Relaxed point defects in CoFePd6 (P4/mmm)

Each is one defect in a periodic cell, named by the atoms that it adds and removes. Nearby atoms may have rearranged, and its site needn't be the most stable one. Unless it was free, the lattice is the bulk crystal's, which may come from another functional.

One Fe vacancy (Co8Fe7Pd48, net moment 56.2 μB), relaxed in r2SCAN:
63
Lattice="-7.6908 -7.6908 0 0 7.6908 7.7511 -15.3817 15.3817 15.5022" pbc="T T T"
Co -3.845 -3.845 0
Pd -7.691 -5.762 1.931
Pd -1.929 0 1.931
Pd -9.617 -1.926 3.876
Fe -7.691 0 3.876
Pd -5.765 1.926 3.876
Fe -3.845 3.845 3.876
Pd -11.538 -1.924 5.801
Pd -7.691 -1.92 5.796
Pd -9.611 0 5.796
Pd -5.77 0 5.796
Pd -7.691 1.92 5.796
Pd -3.844 1.924 5.801
Pd -5.767 3.847 5.801
Pd -1.924 3.844 5.801
Pd -9.616 1.925 7.747
Pd -5.766 1.925 7.747
Pd -1.925 5.766 7.747
Pd -13.456 1.925 7.756
Co -11.536 3.845 7.751
Co -7.691 3.845 7.751
Pd -9.616 5.766 7.756
Pd -5.766 5.766 7.756
Co -3.845 7.691 7.751
Pd -13.458 3.847 9.701
Pd -9.615 3.844 9.701
Pd -11.538 5.767 9.701
Pd -7.691 5.77 9.706
Pd -9.611 7.691 9.706
Pd -5.77 7.691 9.706
Pd -7.691 9.611 9.706
Pd -3.844 9.615 9.701
Fe -15.382 3.868 11.627
Pd -17.3 5.773 11.627
Pd -13.464 5.773 11.627
Fe -11.559 7.691 11.627
Pd -13.464 9.609 11.627
Pd -9.617 9.617 11.627
Fe -11.536 11.536 11.627
Pd -19.226 5.767 13.552
Pd -17.31 7.691 13.571
Pd -13.453 7.691 13.571
Pd -15.382 9.619 13.571
Pd -11.538 9.615 13.552
Pd -13.458 11.535 13.552
Pd -9.615 11.538 13.552
Pd -7.691 13.453 13.571
Co -15.382 7.691 15.496
Pd -17.307 9.616 15.507
Co -15.382 11.536 15.502
Pd -13.456 13.456 15.498
Co -15.382 15.382 15.508
Co -11.536 15.382 15.502
Pd -15.382 13.453 17.433
Pd -13.453 15.382 17.433
Pd -21.149 11.535 17.452
Pd -17.305 11.538 17.452
Pd -19.226 13.458 17.452
Pd -11.538 17.305 17.452
Pd -21.147 13.456 19.378
Fe -19.205 15.382 19.378
Pd -17.3 17.3 19.378
Fe -15.382 19.205 19.378
